Relaxed structures: Pnma Ni2Ge(100) on Fm-3m NiSi2(110)

3 cells of Ni2Ge(100) on 4 of NiSi2(110), with [010] along [1-10]; the film is strained by +0.4% and +0.0% in the plane and −0.6% along its normal. The learned potential PET-MAD placed the film on the substrate, for up to three pairs of terminations. DFT then relaxed up to 6 Å on each side of the interface, with the rest of the substrate held and the rest of the film rigid, and the same atoms of each slab alone.

The interface (30 Ge, 88 Ni and 56 Si atoms), relaxed in r2SCAN+rVV10:
174
Lattice="3.8004 0 0 0 21.4982 0 0 0 38.4" pbc="T T F"
Si 1.904 1.429 6.823
Si 1.905 3.952 6.82
Si 1.904 6.804 6.823
Si 1.905 9.327 6.82
Si 1.904 12.178 6.823
Si 1.905 14.701 6.82
Si 1.904 17.553 6.823
Si 1.905 20.076 6.82
Ni 0.003 0.004 6.932
Ni 0.003 5.379 6.932
Ni 0.003 10.753 6.932
Ni 0.003 16.128 6.932
Si 0.003 1.353 8.72
Si 0.002 4.027 8.718
Si 0.003 6.728 8.72
Si 0.002 9.401 8.718
Si 0.003 12.102 8.72
Si 0.002 14.776 8.718
Si 0.003 17.477 8.72
Si 0.002 20.151 8.718
Ni 1.902 2.69 8.871
Ni 1.902 8.064 8.871
Ni 1.902 13.439 8.871
Ni 1.902 18.813 8.871
Ni 0 0.001 10.663
Si 1.901 1.33 10.669
Si 1.9 4.046 10.671
Ni 0 5.376 10.663
Si 1.901 6.704 10.669
Si 1.9 9.421 10.671
Ni 0 10.75 10.663
Si 1.901 12.079 10.669
Si 1.9 14.796 10.671
Ni 0 16.125 10.663
Si 1.901 17.453 10.669
Si 1.9 20.17 10.671
Si 0 1.344 12.548
Ni 1.9 2.687 12.548
Si 0 4.031 12.548
Si 0 6.718 12.548
Ni 1.9 8.062 12.548
Si 0 9.405 12.548
Si 0 12.093 12.548
Ni 1.9 13.436 12.548
Si 0 14.78 12.548
Si 0 17.467 12.548
Ni 1.9 18.811 12.548
Si 0 20.154 12.548
Ni 0.029 0.015 14.435
Ni 0.001 5.351 14.442
Si 1.897 6.696 14.444
Si 1.879 9.424 14.433
Ni 3.78 10.768 14.426
Si 1.871 12.1 14.444
Si 1.877 14.791 14.426
Ni 3.785 16.111 14.418
Si 1.895 17.447 14.403
Si 1.926 20.18 14.434
Si 1.926 1.349 14.486
Si 1.913 4 14.493
Ni 1.971 18.794 16.221
Ni 1.886 8.075 16.258
Si 3.747 9.417 16.345
Si 3.706 12.127 16.335
Ni 1.821 13.479 16.283
Si 0.047 17.453 16.3
Si 0.061 20.124 16.35
Si 0.055 1.294 16.437
Ni 1.969 2.641 16.397
Si 0.068 4.016 16.391
Si 0.011 6.74 16.358
Si 3.744 14.795 16.362
Ni 3.534 10.788 18.114
Si 1.903 17.398 18.065
Ni 0.066 5.439 18.162
Si 1.687 9.358 18.181
Si 1.711 12.188 18.168
Ni 3.772 16.139 18.168
Ni 3.781 21.352 18.21
Si 1.899 1.217 18.337
Si 2.05 4.098 18.269
Si 1.945 6.824 18.289
Si 1.839 14.772 18.308
Si 1.883 19.951 18.286
Ni 0.66 3.756 19.932
Ni 1.47 10.826 19.893
Ni 1.042 18.254 19.868
Ni 1.405 8.239 20.14
Ni 0.729 1.264 20.277
Ni 1.131 15.521 20.387
Ge 0.749 6.023 20.522
Ge 1.328 13.2 20.557
Ge 0.79 20.507 20.599
Ge 3.009 16.855 20.728
Ge 2.625 2.49 20.814
Ge 3.295 9.557 20.783
Ni 3.267 11.914 21.202
Ni 2.66 4.815 21.278
Ni 2.824 19.171 21.275
Ni 2.71 0.193 21.819
Ni 3.103 7.372 21.827
Ni 3.028 14.451 21.802
Ni 1.073 17.381 22.248
Ni 0.802 3.027 22.297
Ni 1.285 10.196 22.287
Ni 0.946 5.609 22.915
Ni 1.149 12.772 22.91
Ni 1.009 19.929 22.91
Ge 0.861 0.787 23.134
Ge 1.171 7.95 23.133
Ge 1.114 15.125 23.095
Ge 2.844 4.335 23.52
Ge 3.05 11.501 23.479
Ge 2.935 18.648 23.512
Ni 3 16.33 23.746
Ni 2.772 2.008 23.76
Ni 3.079 9.182 23.76
Ni 2.929 6.647 24.329
Ni 2.978 13.809 24.328
Ni 2.922 20.962 24.325
Ni 0.969 3.635 24.786
Ni 1.117 10.805 24.776
Ni 1.046 17.96 24.774
Ni 1.044 1.123 25.477
Ni 1.044 8.289 25.477
Ni 1.044 15.455 25.477
Ge 1.045 5.934 25.623
Ge 1.045 13.1 25.623
Ge 1.045 20.267 25.623
Ge 2.944 2.351 26.066
Ge 2.944 9.517 26.066
Ge 2.944 16.683 26.066
Ni 2.946 4.705 26.208
Ni 2.946 11.871 26.208
Ni 2.946 19.037 26.208
Ni 2.944 0.025 26.857
Ni 2.944 7.191 26.857
Ni 2.944 14.358 26.857
Ni 1.042 3.101 27.321
Ni 1.042 10.267 27.321
Ni 1.042 17.433 27.321
Ni 1.046 5.597 27.927
Ni 1.046 12.763 27.927
Ni 1.046 19.929 27.927
Ge 1.045 0.767 28.169
Ge 1.045 7.933 28.169
Ge 1.045 15.099 28.169
Ge 2.946 4.413 28.598
Ge 2.946 11.579 28.598
Ge 2.946 18.745 28.598
Ni 2.945 2.062 28.771
Ni 2.945 9.228 28.771
Ni 2.945 16.394 28.771
Ni 2.946 6.734 29.309
Ni 2.946 13.9 29.309
Ni 2.946 21.066 29.309
Ni 1.045 3.62 29.855
Ni 1.045 10.786 29.855
Ni 1.045 17.952 29.855
Ni 1.046 1.2 30.439
Ni 1.046 8.366 30.439
Ni 1.046 15.532 30.439
Ni 2.947 4.801 30.966
Ni 2.947 11.968 30.966
Ni 2.947 19.134 30.966
Ge 2.948 2.476 31.174
Ge 1.046 6.07 31.182
Ge 2.948 9.642 31.174
Ge 1.046 13.236 31.182
Ge 2.948 16.808 31.174
Ge 1.046 20.402 31.182
Ni 2.947 0.177 31.635
Ni 2.947 7.343 31.635
Ni 2.947 14.509 31.635

The strained slab of Pnma Ni2Ge(100) alone (30 Ge and 60 Ni atoms), relaxed in r2SCAN+rVV10:
90
Lattice="3.8004 0 0 0 21.4982 0 0 0 25.6" pbc="T T F"
Ni 1.038 3.728 6.97
Ni 1.038 10.894 6.97
Ni 1.038 18.06 6.97
Ge 2.938 2.44 7.374
Ge 2.938 9.606 7.372
Ge 2.938 16.772 7.375
Ge 1.038 6.002 7.454
Ge 1.038 13.168 7.454
Ge 1.038 20.334 7.454
Ni 1.038 1.169 7.677
Ni 1.038 8.335 7.677
Ni 1.038 15.501 7.677
Ni 2.938 4.736 8.188
Ni 2.938 11.902 8.188
Ni 2.938 19.068 8.188
Ni 2.938 7.158 8.761
Ni 2.938 14.324 8.761
Ni 2.938 21.49 8.761
Ni 1.038 3.062 9.312
Ni 1.037 10.229 9.312
Ni 1.037 17.394 9.312
Ni 1.038 5.581 9.84
Ni 1.038 12.747 9.839
Ni 1.038 19.913 9.839
Ge 1.037 0.769 10.043
Ge 1.037 7.935 10.043
Ge 1.037 15.101 10.043
Ge 2.938 4.272 10.439
Ge 2.938 11.438 10.439
Ge 2.938 18.604 10.439
Ni 2.937 1.948 10.726
Ni 2.937 9.114 10.726
Ni 2.937 16.28 10.726
Ni 2.938 6.592 11.288
Ni 2.938 13.758 11.288
Ni 2.938 20.924 11.288
Ni 1.038 3.604 11.775
Ni 1.038 10.77 11.775
Ni 1.038 17.936 11.775
Ni 1.036 1.081 12.432
Ni 1.036 8.247 12.432
Ni 1.036 15.413 12.432
Ge 1.038 5.893 12.578
Ge 1.038 13.059 12.578
Ge 1.038 20.225 12.578
Ge 2.936 2.31 13.021
Ge 2.936 9.476 13.021
Ge 2.936 16.642 13.021
Ni 2.938 4.663 13.163
Ni 2.938 11.83 13.163
Ni 2.938 18.996 13.163
Ni 2.937 7.15 13.812
Ni 2.937 14.316 13.812
Ni 2.937 21.482 13.812
Ni 1.034 3.06 14.277
Ni 1.034 10.226 14.277
Ni 1.034 17.392 14.277
Ni 1.038 5.556 14.882
Ni 1.038 12.722 14.882
Ni 1.038 19.888 14.882
Ge 1.037 0.726 15.124
Ge 1.037 7.892 15.124
Ge 1.037 15.058 15.124
Ge 2.938 4.372 15.553
Ge 2.938 11.538 15.553
Ge 2.938 18.704 15.553
Ni 2.937 2.021 15.726
Ni 2.937 9.187 15.726
Ni 2.937 16.353 15.726
Ni 2.939 6.692 16.264
Ni 2.939 13.858 16.264
Ni 2.939 21.024 16.264
Ni 1.038 3.578 16.81
Ni 1.038 10.745 16.81
Ni 1.038 17.91 16.81
Ni 1.039 1.159 17.394
Ni 1.039 8.325 17.394
Ni 1.039 15.491 17.394
Ni 2.939 4.76 17.922
Ni 2.939 11.926 17.922
Ni 2.939 19.092 17.922
Ge 2.941 2.435 18.129
Ge 1.039 6.028 18.137
Ge 2.941 9.601 18.129
Ge 1.039 13.194 18.137
Ge 2.941 16.767 18.129
Ge 1.039 20.36 18.137
Ni 2.94 0.136 18.59
Ni 2.94 7.302 18.59
Ni 2.94 14.468 18.59
